Relaxed structures from a DFT study of these cases:
- an O vacancy near the interface of amorphous Al2O3 on amorphous In3GaZn2O8
- an O vacancy with added N near the interface of amorphous Al2O3 on amorphous In3GaZn2O8

They can include metastable forms and reference structures, such as a clean host or a free molecule. Learned potentials proposed many of the starting structures, and made any amorphous part.

A periodic cell (Al52Ga10In30NO157Zn20, charge +2, net moment 1 μB), relaxed in HSE06:
270
Lattice="11 0 0 0 11 0 0 0 26.1985" pbc="T T T"
O 7.722 9.645 0.138
O 0.346 10.086 0.131
Ga 5.149 4.852 0.252
In 8.145 3.633 0.447
In 2.377 3.612 0.71
Zn 3.69 0.301 0.752
N 5.63 7.416 0.862
O 5.941 3.167 0.984
In 9.504 9.185 0.996
Zn 7.517 0.433 1.09
In 3.422 7.505 1.113
O 1.296 7.812 1.128
O 6.144 6.238 1.225
O 3.615 5.228 1.263
In 10.885 6.221 1.283
O 9.105 5.07 1.533
Zn 10.88 2.206 1.587
O 8.981 2.156 1.687
O 3.303 9.692 1.776
O 3.358 1.982 1.911
Zn 1.366 9.765 1.944
O 9.565 7.611 2.296
O 6.037 0.164 2.382
O 1.085 3.491 2.372
O 0.824 0.684 2.572
O 8.879 10.527 2.563
In 5.413 2.113 2.697
O 3.843 7.257 3.149
Zn 8.654 5.789 3.249
Zn 4.181 5.289 3.283
Ga 2.293 1.563 3.424
O 0.534 6.406 3.53
Ga 10.322 0.003 3.596
Zn 8.903 2.645 3.574
O 0.29 9.408 3.684
In 4.185 9.386 3.656
O 5.18 3.801 3.82
O 7.179 1.958 4.034
Ga 10.286 7.777 4.038
In 0.747 4.376 4.23
In 7.205 10.7 4.197
O 3.506 0.35 4.265
O 9.563 4.307 4.348
Zn 2.293 6.995 4.327
O 6.052 8.948 4.369
O 10.055 1.413 4.68
O 2.759 5.145 4.693
O 8.564 7.141 4.688
O 1.767 2.526 4.911
O 2.841 8.649 5.244
In 6.601 7.249 5.419
In 6.263 3.146 5.509
Zn 1.152 9.503 5.475
O 8.835 10.121 5.583
O 6.988 5.152 5.882
O 10.858 8 5.86
O 6.319 0.434 6.013
Zn 4.338 0.636 5.999
In 2.792 4.016 6.424
In 9.357 4.404 6.436
O 0.665 4.828 6.372
O 4.885 6.792 6.428
In 9.082 1.011 6.519
Zn 0.991 1.62 6.459
O 4.454 2.58 6.467
O 7.909 2.828 6.811
In 9.086 8.4 6.902
O 0.807 10.709 6.906
Zn 0.466 6.561 7.102
O 10.4 2.53 7.244
In 3.748 8.293 7.157
Zn 5.724 5.309 7.398
O 9.487 6.177 7.594
O 7.111 8.403 7.556
O 4.249 10.313 7.565
O 2.05 2.578 7.829
O 1.731 7.848 7.9
In 6.424 10.671 7.927
O 4.011 4.633 8.18
Ga 0.862 9.545 8.31
O 8.367 0.444 8.405
In 3.986 2.434 8.644
O 10.128 9.003 8.745
O 5.895 1.605 8.942
In 7.65 2.729 8.914
O 6.745 4.758 8.99
In 0.309 2.945 9.122
Zn 8.602 5.51 9.238
O 4.333 8.004 9.203
In 6.496 7.941 9.602
O 9.36 3.746 9.728
Zn 2.171 7.544 9.865
O 1.827 9.612 9.867
In 4.028 10.042 9.867
O 6.208 9.967 9.945
O 3.366 0.974 10.011
O 10.924 1.055 9.954
In 4.656 5.175 10.121
In 9.16 0.098 10.298
O 8.41 7.153 10.305
O 1.716 3.77 10.392
Ga 10.054 8.012 10.353
Zn 1.576 0.419 10.636
O 0.429 6.886 10.633
O 4.528 3.218 10.708
O 7.882 1.675 10.921
Zn 5.815 1.656 10.954
O 3.109 6.351 11.069
O 5.912 6.508 11.081
O 9.778 9.488 11.501
Ga 2.894 2.841 11.572
In 1.322 5.335 11.855
In 9.046 3.016 11.982
O 3.747 9.542 12.012
Zn 7.726 6.501 12.136
O 2.013 1.371 12.251
In 4.452 7.485 12.289
O 10.756 3.972 12.428
O 7.847 4.628 12.616
O 5.329 1.177 12.723
O 2.873 4.175 12.824
O 6.199 8.497 12.777
Zn 5.496 10.293 12.917
O 9.981 1.356 13.226
Ga 9.901 8.969 13.305
O 8.678 7.591 13.476
Ga 0.79 1.441 13.579
O 0.608 8.395 13.715
In 2.449 9.444 13.651
O 0.825 5.686 13.974
O 3.375 7.529 14.001
Al 10.912 4.229 14.15
Ga 5.902 2.044 14.211
O 5.654 3.879 14.273
Al 7.478 4.258 14.301
O 7.724 2.439 14.361
Zn 3.817 4.468 14.385
O 1.356 10.977 14.54
In 7.128 8.486 14.626
O 0.912 2.891 14.694
O 6.38 10.451 14.71
O 9.422 9.944 14.819
Al 0.729 7.099 14.932
O 9.403 4.507 15.022
In 9.126 1.086 15.184
O 7.26 5.724 15.379
O 3.052 9.389 15.713
O 10.188 7.271 15.841
O 5.275 1.582 15.935
O 4.037 5.777 15.91
Al 3.618 7.634 15.851
Al 8.962 5.98 15.959
O 5.604 7.691 15.964
O 3.011 3.53 16.248
O 1.899 6.871 16.197
Al 6.163 0.074 16.32
Al 9.764 8.978 16.305
Al 1.82 10.545 16.251
Al 5.746 5.873 16.416
Al 1.212 2.65 16.452
O 10.374 2.084 16.632
O 8.076 8.486 16.622
Al 2.367 5.193 16.694
O 7.849 0.428 16.781
O 2.038 1.164 16.871
Al 4.547 2.887 16.942
O 0.289 9.739 16.918
O 0.65 4.311 17.016
O 5.735 4.2 17.232
Al 9.791 3.591 17.39
O 5.499 9.86 17.409
O 8.91 5.182 17.538
Al 6.533 8.288 17.491
O 8.055 2.917 17.812
O 3.83 7.763 17.854
O 6.63 6.427 17.968
Al 7.276 4.486 18.102
O 2.591 10.288 18.203
Al 7.946 1.264 18.331
Al 4.072 9.415 18.327
O 4.202 2.051 18.436
O 2.543 5.306 18.445
Al 2.544 1.16 18.694
Al 0.832 9.639 18.651
O 1.438 2.591 18.831
Al 2.683 6.973 18.934
O 6.485 0.661 19.137
Al 1.114 4.379 19.098
O 1.316 8.023 19.141
O 10.215 3.511 19.182
O 6.829 8.575 19.237
O 10.151 9.114 19.254
O 9.354 0.924 19.354
O 0.057 5.771 19.458
O 0.795 0.211 19.569
Al 10.91 1.878 19.569
Al 7.225 6.85 19.68
Al 5.082 1.603 19.941
O 7.503 4.775 19.86
Al 9.444 5.063 19.942
Al 10.67 7.463 19.902
O 8.933 6.831 20.033
O 4.531 9.399 20.123
Al 6.393 10.05 20.24
Al 9.512 10.392 20.239
O 3.339 0.933 20.395
O 3.395 6.828 20.535
O 5.914 6.442 20.833
O 1.86 4.334 20.936
O 5.886 2.897 20.966
O 7.988 10.258 21.026
Al 4.819 7.819 21.244
O 5.574 0.42 21.338
O 0.486 1.907 21.298
Al 6.159 4.696 21.272
Al 1.011 0.182 21.45
Al 3.825 10.552 21.436
O 9.853 4.64 21.62
O 0.165 7.44 21.618
O 2.147 9.798 21.567
Al 2.941 5.552 21.656
O 10.448 10.42 21.715
O 6.165 8.831 21.944
Al 1.396 3.11 22.121
Al 6.509 1.713 22.279
O 4.392 4.71 22.286
Al 1.722 8.14 22.397
Al 0.104 5.758 22.495
O 3.69 8.088 22.65
Al 7.558 9.621 22.601
O 8.149 2.366 22.706
O 7.199 4.979 22.754
O 1.857 6.296 22.834
Al 8.814 4.165 22.978
O 2.798 2.461 23.068
O 4.004 10.872 23.247
O 1.085 0.423 23.414
O 0.627 4.043 23.367
O 8.966 8.928 23.441
Al 10.445 10.014 23.396
O 7.024 0.11 23.506
Al 4.173 3.469 23.524
O 5.553 2.379 23.649
O 9.769 5.886 23.726
O 0.724 8.817 23.838
Al 2.724 0.858 23.873
Al 6.597 5.784 24.213
Al 8.571 1.559 24.25
Al 9.245 7.405 24.349
Al 4.16 7.834 24.298
Al 5.434 10.747 24.3
O 9.867 0.373 24.496
O 9.305 3.406 24.646
O 4.984 6.311 24.631
O 5.424 9.048 24.796
O 7.558 7.144 24.855
Al 0.022 3.817 24.971
Al 0.577 0.609 25.271
O 4.073 3.553 25.338
O 6.663 4.42 25.309
O 2.793 8.079 25.341
O 2.375 0.649 25.549
Al 5.778 2.396 25.487
Al 1.02 8.44 25.586
O 5.121 0.738 25.707
O 7.511 1.751 25.653
O 10.272 7.709 25.754
Al 6.678 8.368 25.836
O 0.461 2.308 25.864
O 0.793 4.902 26.115

A periodic cell (Al52Ga10In30NO157Zn20, charge +2, net moment 1 μB), relaxed in HSE06:
270
Lattice="11 0 0 0 11 0 0 0 26.1985" pbc="T T T"
In 8.281 3.504 0.236
O 0.407 10.152 0.158
Ga 5.184 4.878 0.252
O 7.507 9.301 0.323
In 2.318 3.598 0.567
Zn 3.595 0.328 0.774
Zn 6.935 0.1 0.855
O 9.167 5.211 0.945
O 5.883 3.155 0.987
N 6.129 6.518 0.991
In 9.395 9.127 1.141
In 3.204 7.404 1.198
O 1.168 7.79 1.194
O 3.618 5.21 1.275
In 0.045 6.001 1.448
Zn 10.931 2.348 1.598
O 9.061 2.295 1.666
O 3.209 9.669 1.744
O 3.223 2.043 1.9
Zn 1.269 9.872 1.962
O 6.544 6.372 2.241
O 0.889 3.955 2.264
O 5.783 0.128 2.417
O 9.467 7.507 2.433
O 0.783 0.81 2.624
Zn 8.445 5.812 2.642
O 8.807 10.563 2.557
In 5.315 2.151 2.686
O 3.918 7.246 3.106
Zn 4.073 5.206 3.288
Ga 2.284 1.572 3.48
Zn 8.808 2.804 3.483
Ga 10.218 0.088 3.64
O 0.583 6.516 3.615
O 0.203 9.476 3.647
In 4.216 9.517 3.563
O 7.107 2.002 3.893
O 4.874 3.657 3.99
O 9.306 4.613 3.979
Ga 10.232 7.765 4.126
O 6.075 9.044 4.245
In 7.218 10.8 4.164
O 3.501 0.408 4.281
In 0.614 4.438 4.289
Zn 2.326 7.097 4.359
O 9.977 1.621 4.575
O 2.672 5.254 4.781
O 1.748 2.621 4.888
In 6.475 7.167 4.901
O 8.556 7.278 5.046
O 2.938 8.73 5.191
Zn 1.191 9.538 5.379
In 6.274 3.01 5.53
O 8.905 10.293 5.487
O 6.817 5.162 5.618
O 10.868 8.139 5.898
Zn 4.333 0.614 6.03
O 6.363 0.579 5.992
In 8.943 5.052 6.053
O 0.102 4.915 6.238
In 3.011 3.991 6.3
O 5.066 6.998 6.374
In 9.107 1.179 6.454
Zn 1.133 1.63 6.527
O 4.492 2.527 6.52
O 8.046 3.075 6.702
In 8.968 8.527 6.875
O 1.139 10.703 6.864
Zn 0.361 6.612 7.085
In 3.82 8.371 7.161
Zn 5.801 5.486 7.329
O 10.561 2.174 7.434
O 9.353 6.459 7.63
O 4.3 10.386 7.578
O 2.11 2.823 7.766
O 1.773 7.816 7.861
O 7.172 8.784 7.876
In 6.431 10.808 7.988
O 4.115 4.746 8.095
Ga 0.925 9.527 8.231
O 8.362 0.611 8.359
In 4.002 2.552 8.676
In 7.749 2.828 8.828
O 10.169 9.171 8.758
O 5.939 1.756 8.897
O 6.8 4.857 8.887
In 0.332 3.029 9.121
Zn 8.622 5.626 9.236
O 4.358 8.115 9.228
O 9.401 3.87 9.697
Zn 2.242 7.573 9.833
In 6.542 8.17 9.8
O 1.829 9.677 9.832
In 3.98 10.15 9.895
O 3.28 1.091 9.975
In 4.764 5.232 10.063
O 6.112 10.201 10.126
In 9.22 0.131 10.191
O 10.872 1.297 10.268
Ga 10.117 8.091 10.33
O 1.788 3.799 10.366
O 8.466 7.242 10.365
O 0.489 6.947 10.603
Zn 1.52 0.462 10.655
O 4.589 3.281 10.696
Zn 5.934 1.7 10.924
O 7.94 1.721 10.861
O 3.175 6.364 11.038
O 5.974 6.554 11.082
Ga 2.946 2.833 11.546
O 9.819 9.551 11.499
In 1.387 5.361 11.822
In 9.164 3.01 11.882
O 3.724 9.562 12.02
Zn 7.817 6.457 12.125
O 2.078 1.368 12.287
In 4.47 7.511 12.277
O 10.828 4.003 12.383
O 7.903 4.585 12.584
O 5.352 1.229 12.685
O 6.215 8.55 12.718
O 2.889 4.167 12.813
Zn 5.524 10.344 12.829
O 10.006 1.425 13.279
Ga 9.909 8.992 13.287
O 8.685 7.608 13.477
Ga 0.823 1.457 13.581
O 0.611 8.404 13.735
In 2.455 9.452 13.659
O 0.86 5.694 13.962
O 3.404 7.53 14
Al 10.943 4.235 14.105
Ga 5.898 2.061 14.199
O 5.673 3.901 14.254
Al 7.52 4.236 14.272
Zn 3.847 4.507 14.342
O 7.706 2.432 14.433
In 7.119 8.495 14.592
O 1.349 10.979 14.554
O 0.927 2.909 14.711
O 6.357 10.442 14.685
O 9.426 9.951 14.815
Al 0.736 7.093 14.932
O 9.432 4.511 14.966
In 9.129 1.091 15.19
O 7.282 5.7 15.368
O 3.034 9.366 15.732
O 10.194 7.252 15.848
Al 3.626 7.617 15.845
O 5.257 1.567 15.917
O 4.049 5.757 15.91
Al 8.984 5.942 15.94
O 5.614 7.672 15.955
O 1.907 6.845 16.202
Al 6.151 0.059 16.291
O 3.003 3.509 16.273
Al 9.757 8.962 16.283
Al 1.796 10.524 16.252
Al 5.768 5.846 16.394
Al 1.213 2.633 16.454
O 8.072 8.49 16.612
O 10.381 2.061 16.661
Al 2.386 5.172 16.699
O 7.829 0.406 16.788
O 2.022 1.135 16.891
Al 4.543 2.865 16.932
O 0.276 9.713 16.939
O 0.655 4.271 17.096
O 5.742 4.171 17.228
Al 9.799 3.545 17.446
O 5.499 9.85 17.413
O 8.917 5.13 17.516
Al 6.54 8.274 17.479
O 8.057 2.867 17.857
O 3.846 7.743 17.863
O 6.646 6.399 17.96
Al 7.288 4.446 18.086
O 2.586 10.253 18.234
Al 7.942 1.208 18.347
Al 4.079 9.394 18.335
O 4.202 2.004 18.42
O 2.558 5.286 18.453
Al 2.541 1.117 18.694
Al 0.824 9.591 18.667
O 1.433 2.533 18.881
Al 2.703 6.948 18.936
Al 1.133 4.335 19.091
O 6.492 0.603 19.191
O 10.194 3.459 19.245
O 1.317 7.972 19.155
O 6.835 8.543 19.241
O 10.154 9.057 19.296
O 9.339 0.862 19.392
O 0.064 5.702 19.542
O 0.779 0.15 19.612
Al 10.903 1.82 19.594
Al 7.232 6.817 19.665
Al 5.062 1.532 19.908
O 7.499 4.722 19.855
Al 10.68 7.412 19.933
Al 9.443 5.012 20.011
O 8.933 6.779 20.058
O 4.548 9.354 20.155
Al 6.404 9.997 20.267
Al 9.511 10.331 20.282
O 3.37 0.868 20.392
O 3.422 6.794 20.539
O 5.93 6.397 20.837
O 5.839 2.855 20.924
O 1.919 4.264 20.905
O 7.987 10.166 21.082
Al 6.148 4.65 21.217
O 0.463 1.853 21.329
Al 4.821 7.765 21.268
O 5.574 0.353 21.397
Al 0.987 0.128 21.485
Al 3.831 10.496 21.469
Al 2.968 5.493 21.63
O 0.181 7.393 21.648
O 2.155 9.764 21.61
O 9.775 4.625 21.729
O 10.442 10.351 21.765
O 6.159 8.733 22
Al 1.433 3.051 22.091
Al 6.39 1.715 22.221
O 4.417 4.667 22.303
Al 1.74 8.088 22.427
Al 0.172 5.716 22.524
Al 7.597 9.431 22.626
O 8.076 2.082 22.709
O 7.194 4.774 22.702
O 3.708 8.042 22.7
O 1.929 6.262 22.809
Al 8.72 3.8 22.878
O 2.831 2.361 22.999
O 0.724 4.033 23.302
O 4.01 10.767 23.326
O 9.025 8.785 23.433
Al 10.486 9.916 23.447
O 1.066 0.374 23.457
Al 4.151 3.404 23.517
O 5.513 2.275 23.651
O 7.05 10.812 23.69
Al 2.714 0.802 23.872
O 0.786 8.754 23.887
O 10.198 5.918 24.001
Al 6.612 5.604 24.149
Al 8.329 1.074 24.207
Al 9.317 7.327 24.44
Al 4.105 7.701 24.35
Al 5.405 10.529 24.402
O 9.836 0.247 24.527
O 9.304 3.497 24.527
O 5.051 6.247 24.703
Al 10.936 4.198 24.846
O 7.595 6.955 24.754
O 5.354 8.846 24.995
O 6.623 4.243 25.243
Al 0.537 0.707 25.3
O 4.061 3.52 25.314
O 2.764 7.943 25.441
Al 5.759 2.39 25.491
O 2.376 0.789 25.556
O 7.473 1.623 25.641
Al 0.944 8.449 25.666
O 5.177 0.622 25.788
O 0.427 2.451 25.843
O 10.177 7.898 25.837
Al 6.617 7.941 25.906
O 0.984 5.046 25.99

A periodic cell (Al52Ga10In30NO157Zn20, charge +1), relaxed in HSE06:
270
Lattice="11 0 0 0 11 0 0 0 26.1985" pbc="T T T"
N 5.336 6.93 0.077
O 0.317 10.074 0.205
O 7.522 9.428 0.306
In 8.293 3.49 0.376
In 2.536 3.688 0.664
Zn 6.953 0.232 0.822
Zn 3.604 0.318 0.76
Ga 5.658 5.164 1.037
O 9.214 5.176 0.981
In 3.386 7.42 1.087
O 1.271 7.679 1.104
In 9.389 9.073 1.109
O 5.982 3.204 1.165
In 0.09 5.961 1.424
O 3.794 5.146 1.472
Zn 0.04 2.35 1.635
O 9.167 2.224 1.713
O 3.254 9.655 1.736
O 3.277 2.002 1.92
Zn 1.324 9.739 1.956
O 0.999 3.941 2.268
O 5.851 0.116 2.415
O 9.465 7.456 2.395
O 0.853 0.759 2.603
O 6.493 5.8 2.629
O 8.851 10.488 2.582
Zn 8.434 5.718 2.688
In 5.331 2.095 2.789
O 3.914 7.26 3.107
Zn 4.086 5.146 3.441
Ga 2.339 1.514 3.495
Zn 8.859 2.698 3.546
Ga 10.303 0.049 3.556
O 0.577 6.471 3.592
O 0.24 9.408 3.628
In 4.247 9.432 3.573
O 7.147 1.94 3.949
O 9.41 4.496 3.994
Ga 10.203 7.695 4.107
O 4.748 3.501 4.174
O 6.129 8.923 4.167
In 7.249 10.69 4.166
O 3.55 0.344 4.282
In 0.635 4.407 4.31
Zn 2.315 7.083 4.287
O 10.026 1.481 4.62
In 6.43 6.904 4.576
O 2.654 5.253 4.844
O 1.767 2.564 4.893
O 8.533 7.138 4.989
O 2.934 8.681 5.21
Zn 1.173 9.459 5.391
In 6.301 2.872 5.62
O 6.848 4.992 5.642
O 8.845 10.173 5.573
O 10.836 8.068 5.88
O 6.358 0.483 6.005
In 8.947 4.974 6.044
Zn 4.332 0.492 6.054
In 3.095 3.881 6.248
O 5.145 6.92 6.236
O 0.091 4.845 6.269
In 9.143 1.046 6.497
Zn 1.155 1.58 6.544
O 4.503 2.381 6.604
O 8.097 2.949 6.752
In 8.891 8.401 6.832
O 1.151 10.642 6.866
Zn 0.363 6.555 7.07
In 3.88 8.232 7.112
Zn 5.851 5.463 7.29
O 10.585 2.047 7.492
O 9.338 6.399 7.63
O 4.322 10.258 7.59
O 2.113 2.813 7.772
O 1.779 7.745 7.856
O 7.176 8.727 7.944
In 6.445 10.742 8.013
O 4.159 4.702 8.06
Ga 0.926 9.454 8.224
O 8.363 0.551 8.416
In 4.002 2.509 8.697
O 10.177 9.111 8.77
O 5.956 1.705 8.932
In 7.77 2.777 8.856
O 6.807 4.823 8.9
In 0.345 2.997 9.123
Zn 8.624 5.587 9.245
O 4.384 7.984 9.196
O 9.415 3.836 9.736
Zn 2.231 7.5 9.817
In 6.549 8.11 9.836
O 1.828 9.619 9.831
In 3.967 10.056 9.841
O 3.299 1.011 9.947
In 4.769 5.224 10.023
In 9.25 0.109 10.224
O 6.079 10.134 10.168
O 10.893 1.284 10.331
Ga 10.117 8.06 10.337
O 1.749 3.79 10.409
O 8.476 7.188 10.406
Zn 1.554 0.434 10.646
O 0.485 6.917 10.645
O 4.565 3.269 10.697
Zn 5.926 1.664 10.927
O 7.952 1.7 10.909
O 3.17 6.324 11.046
O 5.978 6.496 11.128
O 9.815 9.517 11.521
Ga 2.938 2.857 11.57
In 9.183 2.996 11.916
In 1.361 5.353 11.872
O 3.722 9.516 12
Zn 7.826 6.437 12.168
O 2.102 1.369 12.285
In 4.463 7.463 12.289
O 10.796 4.027 12.493
O 5.349 1.202 12.685
O 7.957 4.585 12.695
O 6.208 8.521 12.743
O 2.876 4.174 12.844
Zn 5.519 10.314 12.766
O 10.029 1.42 13.308
Ga 9.915 8.975 13.307
O 8.687 7.597 13.522
Ga 0.852 1.462 13.588
In 2.465 9.441 13.647
O 0.615 8.397 13.755
O 0.867 5.691 14.037
O 3.397 7.528 14.008
Ga 5.906 1.992 14.213
Al 10.963 4.227 14.22
O 5.638 3.843 14.267
Al 7.429 4.2 14.32
Zn 3.815 4.452 14.397
O 7.708 2.421 14.467
O 1.371 10.97 14.54
In 7.128 8.54 14.601
O 0.969 2.887 14.742
O 6.361 10.486 14.679
O 9.418 9.947 14.827
Al 0.741 7.109 14.974
In 9.166 1.096 15.214
O 9.534 4.442 15.263
O 7.295 5.656 15.416
O 3.074 9.389 15.723
Al 3.638 7.638 15.847
O 5.266 1.574 15.948
O 4.054 5.781 15.91
O 10.201 7.271 15.887
Al 8.974 5.985 16.025
O 5.63 7.685 15.95
O 1.925 6.895 16.231
Al 1.834 10.542 16.239
Al 6.169 0.074 16.305
O 3.033 3.539 16.273
Al 9.764 8.982 16.309
Al 5.76 5.869 16.421
Al 1.247 2.648 16.503
O 8.077 8.482 16.626
O 10.417 2.065 16.689
Al 2.394 5.207 16.7
O 7.85 0.417 16.791
O 2.082 1.151 16.867
Al 4.558 2.884 16.949
O 0.301 9.741 16.913
O 0.692 4.332 17.039
O 5.732 4.203 17.25
Al 9.797 3.639 17.287
O 5.51 9.866 17.408
Al 6.534 8.29 17.49
O 8.91 5.226 17.635
O 8.058 2.933 17.777
O 3.86 7.765 17.872
O 6.615 6.434 17.981
Al 7.271 4.484 18.119
O 2.597 10.284 18.218
Al 7.938 1.285 18.319
Al 4.081 9.421 18.324
O 4.204 2.061 18.446
O 2.567 5.318 18.451
Al 0.838 9.642 18.643
Al 2.553 1.155 18.688
O 1.448 2.59 18.795
Al 2.698 6.98 18.944
O 10.223 3.527 19.131
Al 1.113 4.39 19.054
O 6.479 0.693 19.157
O 1.329 8.035 19.159
O 6.807 8.581 19.247
O 10.147 9.12 19.236
O 9.337 0.929 19.345
O 0.785 0.216 19.549
Al 10.895 1.887 19.506
O 0.073 5.786 19.459
Al 7.214 6.858 19.687
O 7.475 4.771 19.881
Al 9.445 5.071 19.877
Al 10.662 7.473 19.889
Al 5.064 1.621 19.951
O 8.925 6.839 20.007
O 4.52 9.422 20.132
Al 6.377 10.067 20.245
Al 9.491 10.394 20.224
O 3.333 0.944 20.394
O 3.419 6.821 20.547
O 1.894 4.337 20.913
O 5.929 6.456 20.884
O 5.825 2.936 20.995
O 7.97 10.267 21.023
Al 4.814 7.838 21.249
O 0.457 1.917 21.252
Al 6.17 4.712 21.304
Al 0.969 0.196 21.429
O 5.562 0.446 21.363
Al 3.807 10.574 21.447
O 9.815 4.668 21.582
O 0.125 7.467 21.607
O 2.125 9.828 21.586
Al 2.935 5.56 21.682
O 10.42 10.419 21.701
O 6.139 8.864 21.951
Al 1.37 3.119 22.068
Al 6.49 1.758 22.276
O 4.373 4.761 22.43
Al 1.661 8.157 22.398
Al 0.074 5.772 22.47
O 3.665 8.116 22.645
Al 7.54 9.643 22.605
O 8.13 2.375 22.676
O 7.155 4.928 22.837
O 1.822 6.324 22.811
O 2.749 2.425 23.007
Al 8.829 4.165 22.967
O 0.6 4.051 23.306
O 3.968 10.914 23.274
O 0.997 0.418 23.416
O 8.939 8.949 23.431
Al 10.425 10.037 23.399
O 7.051 0.153 23.523
Al 4.113 3.401 23.546
O 5.531 2.335 23.687
O 9.767 5.902 23.71
O 0.678 8.812 23.843
Al 2.626 0.853 23.86
Al 8.514 1.527 24.222
Al 6.566 5.723 24.3
Al 9.236 7.421 24.34
Al 4.077 8.117 24.306
Al 5.427 10.938 24.303
O 9.81 0.35 24.531
O 9.335 3.374 24.585
O 7.529 7.135 24.739
O 4.998 6.59 24.812
O 5.415 9.21 24.759
Al 0.073 3.817 24.948
Al 0.509 0.596 25.342
O 4.002 3.409 25.319
O 2.733 8.207 25.361
O 2.333 0.613 25.536
O 6.576 4.474 25.503
O 7.454 1.777 25.643
Al 5.692 2.606 25.596
Al 0.928 8.442 25.62
Al 6.557 8.256 25.72
O 5.177 0.792 25.837
O 10.179 7.811 25.761
O 0.435 2.307 25.861
O 1.009 4.907 25.966
